Relaxed structures: amorphous SiO2/HfO2 with an oxide layer of 75% Nd and 25% Nb

Each slab has the added oxide between SiO2 below and HfO2 above. Learned potentials melted, quenched and relaxed it. DFT then relaxed only its middle, for up to 12 steps.

A slab (Hf24Nb2Nd6O110Si24), relaxed in r2SCAN:
166
Lattice="10.5 0 0 0 10.5 0 0 0 29" pbc="T T F"
O 7.251 0.693 5.03
O 4.544 0.043 5.113
O 0.292 7.362 5.061
O 9.718 9.804 5.145
O 1.915 9.595 5.185
O 3.735 7.748 5.255
O 5.562 2.706 5.503
O 0.119 4.393 5.478
Si 0.486 8.895 5.63
Si 3.477 9.357 5.636
Si 5.759 1.071 5.667
Si 8.717 0.44 5.761
O 9.642 1.796 5.76
O 4.323 5.068 5.76
Si 0.344 5.976 5.957
Si 3.5 6.407 6.217
Si 5.507 4.121 6.375
O 1.92 6.02 6.434
Si 10.071 3.192 6.472
O 6.832 5.11 6.507
O 9.479 6.137 6.886
O 8.721 3.647 7.237
O 8.28 10.356 7.233
O 5.866 0.78 7.263
O 0.529 8.757 7.264
O 3.595 9.379 7.264
Si 8.234 5.179 7.374
O 4.152 6.838 7.644
O 6.113 8.684 7.649
O 0.654 3.058 7.689
O 5.189 3.599 7.883
Si 6.819 10.139 7.916
Si 4.563 8.34 8.068
O 0.574 0.648 8.26
Si 0.458 9.596 8.636
O 7.472 5.131 8.842
Si 0.808 2.086 8.969
Si 6.192 4.086 9.158
O 9.588 9.145 9.448
O 6.799 0.061 9.492
O 1.696 9.04 9.524
O 4.443 8.624 9.611
O 2.176 2.061 9.818
O 6.707 2.682 9.768
O 10.119 2.502 9.988
O 5.401 4.901 10.32
Si 6.184 1.27 10.403
O 4.572 1.318 10.543
Si 9.501 8.722 11.012
Si 3.168 1.95 11.114
Si 1.725 8.45 11.051
Si 4.508 8.624 11.202
O 8.817 4.366 11.3
O 1.661 6.878 11.262
O 9.169 7.138 11.27
Si 9.843 3.099 11.453
O 3.516 3.486 11.583
O 4.611 7.075 11.62
Si 5.463 5.751 11.68
O 0.397 9.165 11.68
O 3.039 9.064 11.795
O 8.425 9.624 11.818
O 6.898 1.274 11.893
O 5.54 9.596 11.859
Si 8.536 5.803 12.005
O 6.975 6.142 12.059
O 9.373 1.776 12.344
O 0.567 3.595 12.344
Si 8.24 0.606 12.475
O 2.664 1.265 12.481
Si 3.962 3.709 13.117
O 4.894 5.056 13.056
Nd 1.112 5.768 13.153
O 9.068 5.743 13.536
O 4.892 2.555 13.769
Nd 4.64 10.384 13.779
O 0.297 7.801 13.929
O 8.304 0.223 14.041
O 2.67 3.988 14.059
Nd 1.031 2.139 14.221
Nd 8.165 8.183 14.345
O 5.986 8.486 14.282
O 1.06 10.416 14.618
O 2.425 6.54 15.1
Nb 1.46 8.711 15.056
O 3.383 8.921 15.069
O 0.508 4.465 15.351
Nd 4.82 7.012 15.446
O 6.049 0.82 15.501
Hf 5.157 2.687 15.772
Nd 8.777 4.73 15.866
O 7.363 6.609 15.876
Hf 8.002 0.765 15.965
O 9.795 2.085 16.036
O 4.381 4.601 16.113
Hf 2.305 4.862 16.142
O 3.311 2.035 16.162
O 7.162 2.973 16.35
O 8.006 9.294 16.443
O 0.42 8.444 16.588
O 1.672 3.571 17.803
O 1.764 6.079 17.817
O 5.46 6.872 17.823
Hf 7.354 7.642 17.796
O 1.476 1.065 17.934
O 5.288 2.196 17.909
O 9.075 6.513 17.938
O 8.503 1.176 17.991
Hf 10.418 2.413 18.132
O 8.736 3.788 18.117
Hf 3.236 2.271 18.21
Hf 0.656 7.749 18.395
Nb 7.031 2.642 18.491
O 2.229 8.799 18.855
O 7.274 9.166 19.053
O 3.73 4.113 19.167
O 6.643 4.167 19.43
O 10.228 9.303 19.363
Hf 1.884 5.018 19.55
Hf 5.145 5.697 19.48
Hf 8.919 5.284 19.57
Hf 8.578 10.417 19.628
Hf 1.569 10.46 19.602
O 0.085 3.996 19.662
O 3.183 1.258 19.925
O 10.361 1.328 19.949
O 7.116 6.565 19.864
O 7.146 1.521 20.012
O 0.095 6.514 20.022
O 3.408 6.476 20.07
O 1.717 0.144 21.668
O 5.214 0.14 21.67
O 8.713 0.143 21.667
O 1.716 5.393 21.671
O 5.216 5.391 21.669
O 8.713 5.394 21.672
O 1.716 2.67 21.864
O 5.215 2.667 21.864
O 8.714 2.67 21.863
O 1.714 7.919 21.862
O 5.215 7.916 21.864
O 8.714 7.918 21.863
Hf 3.464 1.553 22.155
Hf 6.964 1.553 22.154
Hf 10.465 1.556 22.151
Hf 3.463 6.802 22.152
Hf 6.964 6.802 22.155
Hf 10.464 6.804 22.155
Hf 1.716 4.139 23.255
Hf 5.216 4.138 23.253
Hf 8.715 4.138 23.254
Hf 1.716 9.389 23.251
Hf 5.215 9.386 23.253
Hf 8.715 9.389 23.251
O 3.464 0.179 23.627
O 6.965 0.18 23.626
O 10.464 0.182 23.62
O 3.466 5.43 23.626
O 6.962 5.429 23.627
O 10.465 5.432 23.628
O 3.465 2.989 23.681
O 6.965 2.989 23.68
O 10.465 2.99 23.679
O 3.464 8.238 23.677
O 6.965 8.239 23.68
O 10.465 8.242 23.679

A slab (Hf24Nb2Nd6O110Si24), relaxed in r2SCAN:
166
Lattice="10.5 0 0 0 10.5 0 0 0 29" pbc="T T F"
O 6.674 5.241 5.078
O 9.338 4.465 5.218
O 5.724 2.921 5.322
O 8.583 6.984 5.307
O 5.652 0.36 5.451
O 3.814 4.537 5.533
O 0.122 8.522 5.549
O 7.84 9.416 5.546
O 0.932 2.723 5.594
Si 8.158 5.497 5.707
O 5.369 8.294 5.698
O 1.144 0.239 5.792
Si 5.435 4.437 5.777
O 3.397 1.702 5.885
O 3.029 6.829 5.914
Si 9.041 8.372 5.963
Si 5.002 1.686 6.068
Si 6.322 9.556 6.112
Si 0.051 3.935 6.172
Si 1.845 1.586 6.295
O 1.177 5.092 6.394
O 2.973 9.179 6.439
Si 1.333 9.261 6.396
Si 2.759 5.348 6.495
Si 4.019 7.942 6.53
O 5.596 4.886 7.339
O 8.157 5.403 7.335
O 5.412 1.902 7.613
O 9.838 3.473 7.567
O 8.956 8.503 7.585
O 6.14 9.698 7.729
O 1.737 1.59 7.914
O 4.577 7.365 7.966
O 0.969 8.95 7.953
O 3.217 5.222 8.078
Si 8.679 4.283 8.385
Si 4.744 5.787 8.392
O 9.903 0.354 8.647
Si 9.995 9.21 8.598
O 7.448 3.324 8.843
Si 6.143 2.396 8.964
Si 0.767 1.161 9.145
O 4.079 0.033 9.168
Si 5.643 10.109 9.215
O 6.585 0.944 9.606
O 9.237 4.978 9.709
O 5.537 5.74 9.75
O 5.074 3.072 9.977
O 1.586 0.079 10.063
O 0.606 2.471 10.082
O 9.844 8.593 10.077
Si 3.131 0.115 10.497
O 7.608 7.407 10.491
O 5.86 9.269 10.578
Si 6.443 6.369 10.924
Si 8.988 7.875 11.249
O 9.265 1.19 11.265
O 3.372 1.51 11.318
Si 8.939 5.069 11.306
O 3.489 9.361 11.438
Si 10.398 2.259 11.544
Si 4.553 2.688 11.473
O 7.308 5.117 11.534
O 9.655 6.463 11.765
O 9.7 3.772 11.946
O 5.321 7.057 11.863
Nd 7.359 0.394 11.985
Si 4.854 8.653 12.053
O 5.642 1.885 12.344
O 3.893 3.784 12.457
O 8.731 8.822 12.535
O 0.787 2.1 12.894
O 5.801 9.412 13.092
O 3.799 7.953 13.552
O 8.341 1.79 13.822
O 8.598 5.024 13.963
Nd 3.682 1.723 14.07
O 1.145 8.539 14.23
Nd 4.012 5.307 14.268
Nd 10.107 3.394 14.357
Si 2.663 8.439 14.667
O 5.886 3.882 14.751
O 5.942 6.556 14.807
Nd 9.514 8.61 14.753
O 5.618 0.876 14.941
Nb 7.215 5.184 15.166
Nb 7.247 1.629 15.312
O 2.828 3.468 15.308
O 3.246 9.89 15.292
Nd 5.625 8.826 15.378
O 2.937 7.096 15.607
O 8.042 10.383 15.631
O 8.354 6.935 15.697
O 8.239 3.337 15.821
O 1.732 1.593 17.233
O 6.991 5.168 17.221
O 4.237 1.649 17.31
O 6.974 1.659 17.339
O 4.249 5.18 17.312
O 1.727 5.205 17.351
O 1.786 8.674 17.407
O 4.351 8.663 17.402
O 6.985 8.678 17.38
O 9.546 8.727 17.366
O 9.453 1.641 17.529
Hf 2.902 3.426 17.479
O 9.471 5.131 17.572
Hf 2.925 10.405 17.621
Hf 2.904 6.888 17.677
Hf 8.259 6.939 17.728
Hf 8.226 10.382 17.824
Hf 8.273 3.424 17.888
Hf 0.432 1.646 18.912
Hf 5.504 1.676 18.899
Hf 5.537 5.161 18.871
Hf 0.411 8.672 18.94
O 1.519 3.385 19.038
Hf 0.425 5.168 18.951
Hf 5.622 8.642 18.968
O 6.708 3.433 19.144
O 6.733 6.858 19.108
O 1.514 6.919 19.197
O 1.534 10.433 19.157
O 6.723 10.444 19.174
O 4.2 3.409 19.289
O 4.218 6.9 19.348
O 4.196 10.435 19.323
O 9.503 6.992 19.382
O 9.5 10.358 19.414
O 9.545 3.385 19.455
O 5.375 5.156 21.049
O 0.132 1.661 21.058
O 5.381 1.653 21.054
O 0.126 5.17 21.055
O 0.134 8.675 21.066
O 5.382 8.651 21.057
O 2.846 5.159 21.242
O 8.098 5.165 21.249
O 2.851 1.659 21.251
O 8.101 1.66 21.254
O 2.852 8.662 21.254
O 8.104 8.664 21.261
Hf 3.962 3.41 21.531
Hf 9.211 3.414 21.535
Hf 3.966 6.908 21.532
Hf 9.216 6.914 21.545
Hf 3.967 10.41 21.537
Hf 9.22 10.414 21.549
Hf 1.378 1.663 22.643
Hf 6.628 1.657 22.642
Hf 1.378 5.163 22.639
Hf 6.624 5.158 22.637
Hf 1.384 8.664 22.649
Hf 6.629 8.657 22.645
O 0.078 3.422 23.009
O 5.327 3.409 23.008
O 0.085 6.918 23.019
O 5.331 6.902 23.011
O 0.083 10.422 23.03
O 5.332 10.406 23.015
O 2.522 3.413 23.061
O 7.769 3.411 23.06
O 2.528 6.909 23.06
O 7.774 6.907 23.07
O 2.527 10.415 23.066
O 7.773 10.411 23.072

A slab (Hf24Nb2Nd6O110Si24), relaxed in r2SCAN:
166
Lattice="10.5 0 0 0 10.5 0 0 0 30" pbc="T T F"
O 9.456 5.36 5.491
O 6.75 5.894 5.513
O 4.896 7.964 5.487
O 4.37 0.25 5.787
O 0.571 7.324 5.787
O 1.628 4.806 5.873
O 4.18 5.397 5.945
O 2.514 9.02 5.888
Si 5.356 6.507 6.106
O 3.513 2.834 6.232
Si 0.357 5.767 6.226
Si 4.083 9.208 6.211
O 0.042 10.028 6.241
O 6.089 2.103 6.254
Si 8.049 5.33 6.318
Si 1.043 8.726 6.448
Si 3.06 4.377 6.546
Si 4.574 1.642 6.605
O 7.927 3.803 6.826
O 8.487 1.21 7.023
Si 7.349 2.369 7.234
Si 9.803 0.37 7.445
O 8.207 6.273 7.638
O 5.62 6.753 7.689
O 0.142 5.611 7.847
O 4.476 9.098 7.792
O 1.114 8.47 8.04
O 0.369 1.413 8.15
O 4.504 1.344 8.21
O 2.906 4.525 8.169
Si 4.758 7.742 8.626
O 9.441 9.755 8.574
O 6.78 2.412 8.771
Si 9.351 6.058 8.752
O 3.315 7.041 8.792
Si 0.017 8.71 9.198
Si 5.562 1.574 9.408
Si 2.873 5.602 9.396
O 9.643 7.422 9.606
O 9.099 4.776 9.708
Si 0.703 1.052 9.845
O 6.142 0.195 10.018
O 5.515 8.121 9.981
O 1.452 5.779 10.159
O 0.429 9.863 10.341
O 10.366 2.307 10.439
O 4.88 2.469 10.548
O 3.96 5.233 10.531
O 2.14 1.032 10.652
Si 9.57 3.699 10.841
Si 5.644 9.438 10.93
O 4.115 9.828 11.419
O 8.19 3.162 11.482
Si 0.962 5.832 11.75
Si 2.968 0.36 11.931
O 10.492 4.499 11.899
O 0.19 7.18 12.097
O 6.697 9.093 12.097
Si 4.886 2.542 12.157
Si 3.899 5.404 12.158
Nd 9.186 8.888 12.463
O 2.327 5.531 12.593
O 8.85 0.819 12.669
O 3.674 1.612 12.691
O 6.27 1.897 12.701
Si 7.878 2.105 12.67
O 4.545 4.004 12.704
O 4.733 6.617 12.73
O 2.111 10.182 13.164
O 8.285 2.834 14.075
O 8.109 7.605 14.111
Nd 5.734 8.001 14.054
O 10.169 9.697 14.392
Nd 10.255 1.609 14.628
O 1.236 3.423 14.68
O 4.267 9.556 14.65
Si 2.78 10.059 14.729
O 5.4 3.986 15.232
O 2.545 1.058 15.334
Si 8.902 6.918 15.335
O 0.048 6.991 15.263
Hf 2.883 3.004 15.676
O 8.505 5.397 15.676
Hf 7.347 3.423 15.808
O 1.933 9.074 15.797
O 5.589 6.758 16.106
Nb 10.48 9.133 16.142
O 3.033 5.155 16.168
Nd 0.328 4.848 16.273
O 6.577 1.773 16.456
O 9.306 2.961 16.541
O 9.972 0.379 16.649
Nb 4.898 5.158 16.632
O 8.876 8.016 16.615
O 1.54 2.928 17.213
O 4.087 3.081 17.467
O 6.552 4.158 17.588
Nd 2.617 7.654 18.091
O 0.479 8.798 18.113
Hf 9.763 1.926 18.248
Hf 5.854 2.114 18.293
O 0.631 6.137 18.316
O 4.6 8.719 18.425
O 4.248 0.849 18.529
O 4.478 6.018 18.451
O 7.785 6.388 18.585
O 0.979 0.927 18.665
O 7.722 8.941 18.66
O 7.852 1.535 18.764
Hf 2.646 2.101 18.77
Hf 9.389 7.584 18.86
Hf 6.147 7.603 19.026
O 10.004 3.664 19.271
O 5.566 3.496 19.856
O 2.506 3.759 19.862
Nd 7.735 4.549 19.862
Hf 0.827 5.069 20.041
O 2.505 8.977 19.964
Hf 4.238 4.932 20.149
Hf 0.799 10.045 20.121
Hf 4.337 10.011 20.079
Hf 7.788 10.322 20.114
O 9.6 8.916 20.345
O 6.024 0.912 20.439
O 9.592 0.956 20.476
O 2.525 6.224 20.483
O 9.647 6.194 20.5
O 6.053 8.893 20.54
O 2.617 0.979 20.578
O 5.94 6.173 20.55
O 0.795 5.059 22.19
O 4.302 5.059 22.192
O 7.796 5.056 22.193
O 0.795 10.308 22.189
O 4.305 10.308 22.191
O 7.796 10.307 22.194
O 0.795 2.332 22.382
O 4.298 2.333 22.384
O 7.795 2.331 22.39
O 0.797 7.583 22.382
O 4.3 7.583 22.385
O 7.798 7.582 22.387
Hf 2.547 1.219 22.673
Hf 6.046 1.216 22.679
Hf 9.545 1.217 22.676
Hf 2.548 6.469 22.674
Hf 6.048 6.466 22.677
Hf 9.546 6.468 22.675
Hf 0.796 3.803 23.771
Hf 4.297 3.803 23.774
Hf 7.796 3.802 23.777
Hf 0.799 9.053 23.772
Hf 4.301 9.053 23.774
Hf 7.799 9.052 23.776
O 2.546 5.095 24.143
O 9.545 5.095 24.148
O 2.548 10.345 24.142
O 9.547 10.345 24.149
O 2.545 2.655 24.197
O 6.044 2.652 24.204
O 9.547 2.654 24.201
O 6.046 5.093 24.151
O 2.548 7.905 24.199
O 6.049 7.902 24.203
O 9.55 7.904 24.2
O 6.048 10.343 24.152

A slab (Hf24Nb2Nd6O110Si24), relaxed in r2SCAN:
166
Lattice="10.5 0 0 0 10.5 0 0 0 29" pbc="T T F"
O 3.771 7.743 5.023
O 9.585 5.311 5.127
O 9.465 2.635 5.25
O 9.933 0.17 5.301
O 1.26 6.575 5.301
O 5.697 9.625 5.304
O 1.648 9.165 5.401
O 7.476 1.032 5.664
Si 2.315 7.725 5.72
O 9.752 8.157 5.68
O 6.062 6.858 5.795
Si 5.131 8.196 5.81
Si 10.224 6.617 5.865
Si 9.016 1.282 6.018
O 4.958 1.707 6.001
Si 0.182 9.459 6.017
Si 6.038 0.501 6.127
Si 9.757 3.975 6.055
O 5.662 4.224 6.369
O 0.708 3.971 6.772
Si 4.71 3.021 6.939
O 3.136 3.356 6.967
Si 5.891 5.716 6.969
O 8.655 4.036 7.244
O 2.402 7.455 7.33
O 9.818 6.382 7.436
O 4.741 8.423 7.381
O 9.345 1.273 7.638
O 0.458 9.829 7.593
O 6.136 0.165 7.687
Si 1.774 3.389 7.837
O 4.539 5.926 7.86
O 7.151 5.95 7.958
Si 8.667 5.42 8.078
Si 3.788 7.325 8.137
O 1.317 1.88 8.268
Si 0.189 0.711 8.427
O 5.104 2.772 8.483
O 1.474 4.357 9.173
Si 5.959 10.345 9.273
O 9.267 5.191 9.546
O 4.362 10.14 9.602
O 3.605 7.581 9.685
O 10.484 0.453 9.991
Si 5.658 2.624 9.99
O 6.77 9.089 9.986
O 6.467 1.205 10.064
Si 0.126 4.507 10.143
O 10.15 3.006 10.477
O 6.517 3.901 10.525
Si 3.681 8.976 10.543
O 4.378 2.4 10.928
O 6.521 6.568 10.942
Si 0.241 1.635 11.079
O 2.279 9.231 11.204
Si 6.408 8.15 11.329
O 1.808 1.831 11.369
O 0.327 5.365 11.521
Si 6.735 5.1 11.626
O 4.871 8.655 11.629
Si 3.178 2.382 11.982
O 8.189 5.043 12.348
O 9.894 1.293 12.38
O 2.974 3.939 12.399
O 5.551 4.884 12.776
Si 9.747 5.39 12.842
Nd 1.436 7.906 12.84
O 7.068 8.467 12.768
O 3.64 1.398 13.191
Si 3.935 4.933 13.264
O 3.319 6.423 13.311
O 9.818 6.927 13.34
Nd 5.82 10.436 13.544
O 7.615 2.478 13.841
O 3.751 9.342 13.847
O 1.039 10.231 13.784
O 10.285 4.307 13.905
Nb 9.045 1.382 14.061
O 8.188 10.291 14.339
Nb 2.605 0.211 14.493
O 4.002 4.23 14.72
O 1.637 8.07 15.137
Nd 7.873 7.985 15.176
O 5.703 1.389 15.346
Nd 6.105 3.667 15.299
Nd 4.022 7.584 15.416
O 2.309 1.766 15.646
Nd 1.396 3.941 15.579
O 5.932 9.211 15.603
O 9.863 1.682 15.691
O 6.174 6.153 15.909
O 9.861 7.119 16.213
O 2.524 5.854 16.288
O 3.205 9.955 16.286
Si 0.647 8.116 16.369
Hf 6.207 0.328 16.934
O 0.316 9.599 16.973
O 8.055 9.788 17.171
O 10.241 4.193 17.305
Hf 9.533 0.747 17.54
Hf 2.708 0.929 17.524
O 7.72 1.751 17.549
O 6.117 3.928 17.656
O 7.793 7.306 17.673
O 4.36 7.376 17.724
O 4.567 1.542 17.79
O 1.187 7.481 17.796
O 2.589 3.753 17.883
O 0.844 1.566 17.96
Hf 6.159 6.01 17.956
Hf 9.708 6.009 18.036
Hf 2.68 5.895 18.222
O 8.043 5.121 18.803
O 5.952 9.797 18.76
Hf 7.706 3.166 19.037
O 4.453 5.195 19.012
O 2.629 9.88 18.959
Hf 4.379 3.191 19.082
Hf 0.896 3.286 19.114
O 0.892 5.312 19.142
Hf 7.837 8.75 19.053
Hf 4.333 8.655 19.269
Hf 0.821 8.891 19.273
O 9.594 10.012 19.28
O 9.527 2.384 19.552
O 9.65 7.467 19.608
O 2.648 2.196 19.734
O 6.133 7.422 19.692
O 6.09 2.316 19.783
O 2.639 7.441 19.774
O 0.85 3.405 21.338
O 4.356 3.405 21.332
O 7.854 3.406 21.335
O 0.855 8.656 21.348
O 4.357 8.657 21.348
O 7.858 8.659 21.349
O 0.854 0.879 21.535
O 4.354 0.877 21.534
O 7.854 0.878 21.542
O 0.856 6.13 21.536
O 4.356 6.131 21.531
O 7.855 6.133 21.536
Hf 2.604 1.995 21.818
Hf 6.104 1.993 21.82
Hf 9.604 1.996 21.824
Hf 2.606 7.247 21.829
Hf 6.105 7.248 21.828
Hf 9.606 7.249 21.83
Hf 0.854 4.659 22.922
Hf 4.354 4.658 22.916
Hf 7.853 4.657 22.92
Hf 0.854 9.912 22.931
Hf 4.354 9.912 22.931
Hf 7.855 9.91 22.935
O 2.606 3.366 23.287
O 6.103 3.364 23.289
O 9.601 3.366 23.295
O 2.606 5.806 23.349
O 6.102 5.805 23.349
O 9.604 5.806 23.35
O 2.604 8.618 23.302
O 6.106 8.616 23.304
O 9.607 8.618 23.305
O 2.604 0.562 23.352
O 6.101 0.559 23.356
O 9.605 0.561 23.356

A slab (Hf24Nb2Nd6O110Si24), relaxed in r2SCAN:
166
Lattice="10.5 0 0 0 10.5 0 0 0 30" pbc="T T F"
O 0.125 0.099 5.441
O 0.422 7.996 5.499
O 2.744 9.601 5.648
O 8.546 9.056 5.745
O 8.246 1.367 5.866
Si 1.164 9.407 5.907
O 7.656 3.997 6.05
O 8.871 6.288 6.008
Si 9.131 0.048 6.148
Si 9.46 7.758 6.229
O 4.395 0.877 6.598
O 6.388 6.367 6.585
O 4.925 8.612 6.663
Si 7.702 5.45 6.784
Si 3.871 9.848 6.833
Si 7.792 2.586 6.855
O 3.899 6.18 7.306
Si 5.206 7.167 7.346
O 3.931 3.467 7.409
O 6.352 2.299 7.509
O 1.158 9.436 7.519
Si 4.771 2.083 7.641
O 9.299 10.493 7.777
O 9.624 7.905 7.864
O 8.867 2.793 8.066
Si 3.706 4.853 8.241
Si 10.282 9.322 8.325
O 7.91 5.144 8.39
O 3.472 9.816 8.421
O 2.251 5.004 8.94
O 5.641 7.363 8.911
O 4.45 1.598 9.154
Si 8.786 3.986 9.177
O 4.912 4.889 9.347
O 10.226 4.621 9.473
Si 3.962 0.174 9.722
O 0.039 9.187 9.909
Si 1.119 5.154 10.057
Si 5.396 6.256 10.083
O 5.324 10.084 10.375
O 8.119 3.428 10.512
O 1.054 6.721 10.478
O 2.824 0.351 10.851
O 6.759 6.164 10.925
O 9.095 7.168 10.891
Si 0.03 7.903 10.905
O 4.216 6.608 11.136
O 1.428 4.221 11.344
O 7.605 0.894 11.404
Si 6.447 10.227 11.508
O 7.143 8.77 11.597
Si 7.693 7.247 11.667
Si 7.604 2.553 11.777
O 0.467 0.944 12.101
Si 2.025 0.725 12.231
O 6.108 2.966 12.151
O 0.296 8.442 12.404
Si 3.977 6.203 12.698
O 2.679 2.215 12.767
Si 2.1 3.795 12.75
O 5.689 0.122 12.914
O 3.531 4.604 12.854
O 8.628 2.765 13.026
O 2.688 7.107 13.097
O 7.933 6.746 13.192
O 2.328 10.055 13.34
O 5.322 6.388 13.531
Nd 9.5 0.566 13.726
Nd 4.953 2.494 13.904
O 1.055 4.085 13.928
Nd 9.403 5.009 13.92
Nb 1.523 8.363 13.926
O 7.611 9.235 14.311
Si 6.216 10.055 14.391
O 5.175 8.817 14.638
O 0.299 6.932 14.798
Hf 6.629 7.275 14.792
O 6.385 0.951 15.184
O 0.07 1.639 15.34
O 0.349 9.447 15.263
O 6.143 3.732 15.465
O 3.426 3.979 15.55
O 2.574 8.004 15.569
O 7.984 6.152 15.862
O 9.326 4.076 15.977
O 5.064 6.379 16.145
Nd 1.134 3.65 16.4
O 4.139 10.411 16.383
Nb 4.836 4.528 16.526
Hf 4.263 8.432 16.546
Hf 0.713 7.713 16.663
O 6.436 8.418 16.76
Hf 0.316 0.494 16.914
O 2.195 1.637 16.924
Si 8.437 5.03 16.947
O 8.78 0.237 17.118
Si 3.677 1.148 17.298
Nd 7.056 1.884 17.325
O 4.767 2.345 17.267
O 1.575 5.984 17.279
O 1.618 9.422 17.538
O 7.239 4.224 17.751
O 9.717 8.272 17.91
O 10.396 2.267 18.031
Hf 7.78 9.154 17.97
O 9.291 5.43 18.265
O 4.112 4.781 18.38
O 3.771 7.928 18.453
O 6.494 0.057 18.817
O 3.68 0.549 18.815
Hf 2.33 5.837 19.139
O 1.512 4.066 19.433
O 7.636 7.741 19.35
Hf 2.35 9.441 19.419
O 1.15 0.478 19.702
O 6.274 2.637 19.724
O 1.307 7.59 19.686
Hf 8.18 4.498 19.798
Hf 0.481 2.351 19.87
Hf 9.672 7.736 20.029
Nd 5.499 7.563 20.088
Hf 5.153 0.885 20.212
Hf 4.913 4.106 20.205
O 6.452 5.382 20.205
O 9.134 2.816 20.488
O 3.776 5.9 20.649
O 3.879 2.432 20.715
O 9.16 9.417 20.713
O 4.048 9.523 20.695
O 9.133 5.924 20.759
O 5.158 0.723 22.345
O 5.158 4.23 22.35
O 5.158 7.722 22.347
O 10.41 0.724 22.357
O 10.409 4.226 22.358
O 10.411 7.721 22.357
O 2.631 0.723 22.543
O 7.883 0.724 22.547
O 2.629 4.226 22.537
O 7.884 4.225 22.547
O 2.628 7.72 22.543
O 7.882 7.724 22.549
Hf 3.747 2.475 22.825
Hf 9 2.474 22.837
Hf 3.749 5.974 22.829
Hf 9 5.976 22.841
Hf 3.746 9.472 22.827
Hf 8.998 9.474 22.839
Hf 1.166 0.722 23.938
Hf 6.408 0.723 23.931
Hf 1.166 4.223 23.938
Hf 6.412 4.224 23.934
Hf 1.163 7.721 23.941
Hf 6.408 7.723 23.935
O 5.115 2.475 24.299
O 10.37 2.474 24.311
O 5.114 5.983 24.308
O 10.368 5.98 24.317
O 5.115 9.475 24.3
O 10.371 9.475 24.31
O 2.313 2.476 24.354
O 7.557 2.474 24.358
O 2.312 5.969 24.361
O 7.556 5.972 24.363
O 2.313 9.471 24.36
O 7.557 9.474 24.363
